Relaxed structures from a DFT study of one Bi atom on free-standing graphene with a six-atom hole (one ring) whose 6 rim atoms each carry one H

They can include metastable forms and reference structures, such as a clean host or a free molecule. Learned potentials proposed many of the starting structures, and made any amorphous part.

A slab (BiC66H6, net moment 1 μB), relaxed in r2SCAN+rVV10:
73
Lattice="14.7285 0 0 -7.3642 12.7552 0 0 0 14" pbc="T T F"
H 1.711 1.041 5.708
H -5.652 11.715 5.704
C 3.725 0.699 6.394
C -4.93 11.369 6.445
C -3.639 12.056 6.393
C 6.153 0.707 6.545
C 2.432 1.385 6.452
C 4.928 1.418 6.498
C -2.435 11.337 6.498
C -1.21 12.049 6.545
C 7.371 1.417 6.627
H 0.003 1.812 6.618
C 2.447 2.836 6.606
C 4.912 2.83 6.592
C 3.664 3.532 6.648
C -3.7 9.223 6.645
C 8.586 9.199 6.643
C -4.914 9.919 6.596
C -2.45 9.926 6.593
C 7.36 9.866 6.639
H 7.369 10.943 6.589
C 0.008 11.339 6.628
C 8.592 0.708 6.679
C 9.816 1.42 6.734
C 7.363 2.833 6.659
C 9.815 2.835 6.735
C -0.006 2.889 6.667
C 6.13 3.537 6.653
C 8.584 3.543 6.708
C -1.216 3.551 6.738
C 1.223 3.556 6.662
C -1.231 4.972 6.748
C 1.224 4.973 6.717
C 3.671 4.958 6.709
C 6.132 4.956 6.703
C 8.586 4.955 6.722
C 11.039 4.964 6.747
C -2.46 5.677 6.75
C -0.005 5.676 6.737
C 2.453 5.673 6.726
C 4.901 5.665 6.719
C 7.356 5.659 6.72
C 9.816 5.664 6.736
C -2.464 7.091 6.727
C -0.008 7.097 6.731
C 2.452 7.092 6.736
C 4.903 7.078 6.736
C 7.36 7.08 6.72
C 9.817 7.082 6.721
C -3.692 7.797 6.708
C -1.231 7.8 6.712
C 1.223 7.801 6.727
C 3.676 7.792 6.738
C 6.135 7.784 6.728
C 8.59 7.782 6.702
C -1.233 9.219 6.657
C 1.222 9.213 6.709
C 3.675 9.21 6.742
C 6.148 9.204 6.712
C 0 9.923 6.661
C 2.452 9.921 6.729
C 2.452 11.336 6.731
C 1.229 12.048 6.679
C 11.043 0.721 6.788
C 12.226 1.448 6.819
C 12.258 2.829 6.774
C 11.037 3.546 6.754
C 4.896 9.926 6.752
C 4.863 11.309 6.798
H 5.797 11.844 6.848
C 3.68 12.035 6.781
H 13.159 0.913 6.882
Bi -5.643 12.752 8.296

A slab (BiC66H6, net moment 1 μB), relaxed in r2SCAN+rVV10:
73
Lattice="14.7285 0 0 -7.3642 12.7552 0 0 0 14" pbc="T T F"
H -5.793 11.847 5.546
C 3.685 0.723 5.612
H 1.571 0.909 5.558
H 13.154 0.908 5.64
C 2.503 1.447 5.594
C 4.913 1.422 5.644
H -0.002 1.817 5.603
C 2.466 2.832 5.622
C -0.002 2.893 5.626
C 3.687 3.547 5.648
C -1.22 3.554 5.648
C 1.216 3.554 5.631
C 8.589 7.788 5.646
C -3.678 9.21 5.641
C 6.144 9.202 5.635
C 8.58 9.202 5.617
C -4.898 9.924 5.611
C -2.455 9.92 5.649
C 4.893 9.924 5.647
C 7.361 9.863 5.606
H 7.361 10.939 5.574
C -4.862 11.31 5.585
C -2.451 11.334 5.641
C 4.857 11.309 5.645
H 5.789 11.848 5.63
C -3.68 12.034 5.609
C 6.14 0.708 5.659
C 8.584 0.708 5.676
C 11.04 0.722 5.664
C 7.362 1.416 5.672
C 9.811 1.422 5.674
C 12.222 1.446 5.653
C 4.909 2.836 5.654
C 7.362 2.839 5.674
C 9.815 2.836 5.676
C 12.258 2.832 5.657
C 6.139 3.546 5.669
C 8.584 3.546 5.677
C 11.037 3.546 5.67
C -1.229 4.968 5.662
C 1.224 4.968 5.654
C 3.682 4.966 5.661
C 6.138 4.959 5.67
C 8.586 4.959 5.673
C 11.042 4.966 5.67
C -2.461 5.674 5.668
C -0.002 5.672 5.663
C 2.456 5.674 5.662
C 4.905 5.671 5.668
C 7.362 5.664 5.669
C 9.818 5.671 5.669
C -2.459 7.086 5.666
C -0.003 7.092 5.67
C 2.454 7.086 5.669
C 4.904 7.082 5.666
C 7.362 7.084 5.658
C 9.82 7.082 5.658
C -3.682 7.79 5.656
C -1.227 7.797 5.668
C 1.222 7.797 5.672
C 3.677 7.79 5.667
C 6.135 7.788 5.655
C -1.225 9.21 5.665
C 1.22 9.21 5.674
C 3.673 9.209 5.664
C -0.003 9.918 5.671
C 2.45 9.92 5.671
C -0.003 11.341 5.67
C 2.446 11.334 5.672
C -1.224 12.048 5.658
C 1.219 12.048 5.675
C 3.675 12.034 5.661
Bi -7.284 12.727 8.454

A slab (BiC66H6, net moment 1 μB), relaxed in r2SCAN+rVV10:
73
Lattice="14.7285 0 0 -7.3642 12.7552 0 0 0 14" pbc="T T F"
H 2.643 1.7 5.736
H -4.719 11.055 5.734
Bi 0.792 -0.001 6.457
C 2.509 1.488 6.815
C -4.853 11.266 6.813
C 3.702 0.69 7.238
C -3.661 12.065 7.237
C 2.417 2.859 7.422
C -4.944 9.895 7.42
C 4.897 1.414 7.511
C -2.466 11.341 7.511
C 4.881 2.829 7.579
C 3.631 3.542 7.589
C 1.198 3.552 7.65
C -3.734 9.213 7.592
C 8.563 9.202 7.644
C -2.481 9.927 7.581
C 6.113 0.708 7.682
C 6.096 3.535 7.734
C -1.267 9.221 7.735
C -1.251 12.048 7.682
C 7.332 1.416 7.822
C 7.327 2.831 7.818
C -0.035 2.898 7.806
C 1.197 4.974 7.765
C 3.639 4.959 7.757
C 6.1 4.955 7.797
C -0.034 5.675 7.834
C 2.422 5.676 7.783
C 4.869 5.665 7.811
C 7.325 5.658 7.834
C -2.495 7.091 7.822
C -0.04 7.098 7.838
C 7.33 7.08 7.827
C 9.786 7.08 7.788
C -3.724 7.796 7.765
C -1.263 7.801 7.803
C 8.562 7.781 7.761
C -0.036 9.925 7.815
C 7.332 9.857 7.796
C -0.032 11.339 7.819
C 8.551 0.708 7.937
H -0.02 1.824 7.904
C 8.551 3.541 7.892
C -1.244 3.552 7.927
C -1.262 4.974 7.876
C 8.554 4.953 7.86
C 11.007 4.962 7.908
C -2.491 5.678 7.881
C 9.785 5.661 7.859
C 2.421 7.095 7.85
C 4.872 7.077 7.867
C 1.192 7.803 7.856
C 3.644 7.794 7.893
C 6.103 7.782 7.863
C 1.188 9.215 7.886
C 6.12 9.203 7.913
H 7.347 10.931 7.895
C 1.188 12.048 7.934
C 9.776 1.419 8.024
C 9.78 2.835 7.978
C 12.228 2.831 8.05
C 11.005 3.547 7.985
C 3.643 9.209 7.969
C 2.418 9.921 7.967
C 4.866 9.925 8.033
C 2.413 11.337 8.016
C 11.003 0.722 8.132
C 3.641 12.034 8.126
C 12.188 1.454 8.17
C 4.826 11.303 8.155
H 5.757 11.838 8.25
H 13.119 0.919 8.266

A slab (BiC66H6, net moment 1 μB), relaxed in r2SCAN+rVV10:
73
Lattice="14.7285 0 0 -7.3642 12.7552 0 0 0 14" pbc="T T F"
C 3.685 0.722 5.613
C 6.141 0.708 5.644
C 8.584 0.708 5.646
C 11.04 0.722 5.621
H 1.571 0.908 5.574
H 13.154 0.908 5.588
C 2.503 1.446 5.6
C 4.913 1.421 5.635
C 7.362 1.415 5.649
C 9.811 1.421 5.64
C 12.222 1.446 5.61
H -0.001 1.816 5.586
C 2.467 2.832 5.618
C 4.91 2.836 5.642
C 9.815 2.835 5.645
C 12.258 2.832 5.624
C -0.002 2.892 5.609
C 3.687 3.546 5.638
C 11.038 3.546 5.641
C -1.22 3.554 5.624
C 1.216 3.554 5.621
C -1.228 4.967 5.641
C 1.225 4.968 5.64
C 3.683 4.965 5.646
C 11.042 4.966 5.648
C -2.46 5.673 5.648
C -0.002 5.671 5.646
C 2.456 5.674 5.647
C 4.906 5.67 5.649
C 7.362 5.663 5.65
C 9.819 5.67 5.649
C -2.458 7.085 5.65
C 2.455 7.085 5.65
C 4.904 7.082 5.644
C 7.362 7.084 5.639
C 9.821 7.082 5.643
C -3.682 7.79 5.643
C 3.678 7.79 5.644
C 6.136 7.787 5.633
C 8.589 7.788 5.632
C -3.677 9.209 5.632
C -1.224 9.209 5.65
C 3.673 9.209 5.635
C 6.144 9.201 5.61
C 8.58 9.201 5.608
C -4.898 9.923 5.608
C -2.455 9.92 5.639
C 2.451 9.92 5.642
C 4.894 9.923 5.613
C 7.362 9.863 5.59
H 7.362 10.939 5.56
C -4.862 11.309 5.59
C -2.451 11.334 5.633
C -0.002 11.34 5.649
C 2.447 11.334 5.638
C 4.858 11.309 5.6
H -5.793 11.847 5.56
H 5.789 11.847 5.573
C -3.68 12.033 5.61
C -1.224 12.047 5.644
C 1.22 12.047 5.646
C 3.676 12.033 5.618
C 7.362 2.838 5.652
C 6.14 3.546 5.651
C 8.585 3.546 5.652
C 6.138 4.958 5.651
C 8.587 4.958 5.651
C -0.002 7.092 5.652
C -1.226 7.797 5.652
C 1.222 7.797 5.652
C 1.221 9.209 5.651
C -0.002 9.917 5.651
Bi -7.341 12.717 8.44

A slab (BiC66H6, net moment 1 μB), relaxed in r2SCAN+rVV10:
73
Lattice="14.7285 0 0 -7.3642 12.7552 0 0 0 14" pbc="T T F"
H -5.737 11.823 5.546
C 3.683 0.742 6.127
H 1.561 0.914 6.075
C 2.488 1.46 6.119
C 8.57 9.206 6.13
C -4.923 9.922 6.149
C 7.35 9.882 6.123
H 7.359 10.958 6.079
C -4.941 11.364 6.118
C -3.683 12.069 6.147
C 6.131 0.727 6.207
C 4.909 1.442 6.174
C 7.354 1.433 6.236
C 2.453 2.846 6.177
C 4.9 2.854 6.19
C 7.352 2.854 6.233
C 1.204 3.569 6.225
C 3.674 3.562 6.192
C 6.129 3.562 6.212
C 1.211 4.984 6.224
C 3.669 4.981 6.207
C 6.125 4.974 6.213
C 8.575 4.972 6.234
C -0.016 5.688 6.241
C 2.442 5.69 6.211
C 4.893 5.686 6.209
C 7.35 5.677 6.213
C 9.807 5.681 6.237
C -2.473 7.101 6.231
C -0.019 7.109 6.23
C 2.439 7.103 6.215
C 4.891 7.099 6.208
C 7.349 7.096 6.192
C 9.807 7.093 6.209
C -3.699 7.804 6.212
C -1.243 7.813 6.225
C 1.208 7.814 6.223
C 3.664 7.807 6.212
C 6.123 7.804 6.195
C 8.576 7.794 6.176
C -3.701 9.226 6.19
C -1.246 9.23 6.21
C 1.204 9.228 6.23
C 3.66 9.225 6.226
C 6.133 9.219 6.181
C -2.47 9.937 6.186
C -0.017 9.936 6.225
C 2.437 9.936 6.241
C 4.881 9.939 6.228
C -2.47 11.358 6.189
C -0.016 11.358 6.231
C -1.237 12.068 6.211
C 8.574 0.725 6.263
C 11.03 0.737 6.325
C 9.801 1.437 6.291
H -0.008 1.83 6.321
C 12.247 2.846 6.325
C -0.012 2.906 6.283
C 9.804 2.85 6.282
C -1.23 3.568 6.299
C 8.575 3.56 6.251
C 11.027 3.56 6.291
C -1.241 4.983 6.264
C 11.03 4.979 6.263
C -2.473 5.689 6.256
C 4.847 11.324 6.286
C 2.434 11.35 6.265
H 5.782 11.858 6.326
C 3.665 12.048 6.3
C 1.208 12.064 6.255
H 13.143 0.923 6.402
C 12.211 1.461 6.357
Bi -5.402 11.632 8.454

A slab (C66H6), relaxed in r2SCAN+rVV10:
72
Lattice="14.7285 0 0 -7.3642 12.7552 0 0 0 14" pbc="T T F"
C 3.684 0.723 6.994
C 6.14 0.708 6.986
C 8.584 0.708 6.986
C 11.04 0.723 6.999
H 1.571 0.909 7.001
H 13.153 0.909 7.014
C 2.503 1.447 6.998
C 4.913 1.422 6.989
C 7.362 1.416 6.985
C 9.811 1.422 6.99
C 12.221 1.447 7.005
H -0.002 1.818 7.016
C 2.467 2.832 6.997
C 4.909 2.836 6.988
C 7.362 2.839 6.984
C 9.815 2.836 6.988
C 12.257 2.832 7
C -0.002 2.894 7.007
C 3.687 3.547 6.991
C 6.14 3.546 6.985
C 8.584 3.546 6.985
C 11.037 3.547 6.992
C -1.22 3.555 7.001
C 1.215 3.554 6.999
C -1.229 4.968 6.993
C 1.224 4.968 6.992
C 3.682 4.966 6.989
C 6.138 4.959 6.986
C 8.586 4.959 6.985
C 11.042 4.966 6.989
C -2.461 5.674 6.99
C -0.002 5.672 6.991
C 2.456 5.674 6.989
C 4.905 5.67 6.987
C 7.362 5.664 6.986
C 9.818 5.67 6.987
C -2.459 7.086 6.988
C -0.002 7.093 6.987
C 2.454 7.086 6.987
C 4.904 7.082 6.989
C 7.362 7.084 6.99
C 9.82 7.082 6.989
C -3.682 7.79 6.99
C -1.227 7.797 6.987
C 1.222 7.797 6.986
C 3.677 7.79 6.988
C 6.135 7.788 6.992
C 8.588 7.788 6.992
C -3.678 9.21 6.992
C -1.225 9.21 6.986
C 1.22 9.21 6.985
C 3.673 9.209 6.991
C 6.144 9.202 6.999
C 8.58 9.202 6.997
C -4.898 9.924 6.995
C -2.455 9.92 6.989
C -0.003 9.917 6.985
C 2.45 9.92 6.988
C 4.893 9.924 6.999
C 7.362 9.863 7.003
H 7.362 10.939 7.011
C -4.862 11.309 6.995
C -2.451 11.334 6.99
C -0.002 11.341 6.985
C 2.446 11.334 6.99
C 4.856 11.309 7.004
H -5.793 11.847 6.993
H 5.788 11.847 7.012
C -3.68 12.033 6.993
C -1.224 12.048 6.987
C 1.219 12.048 6.987
C 3.675 12.033 6.998
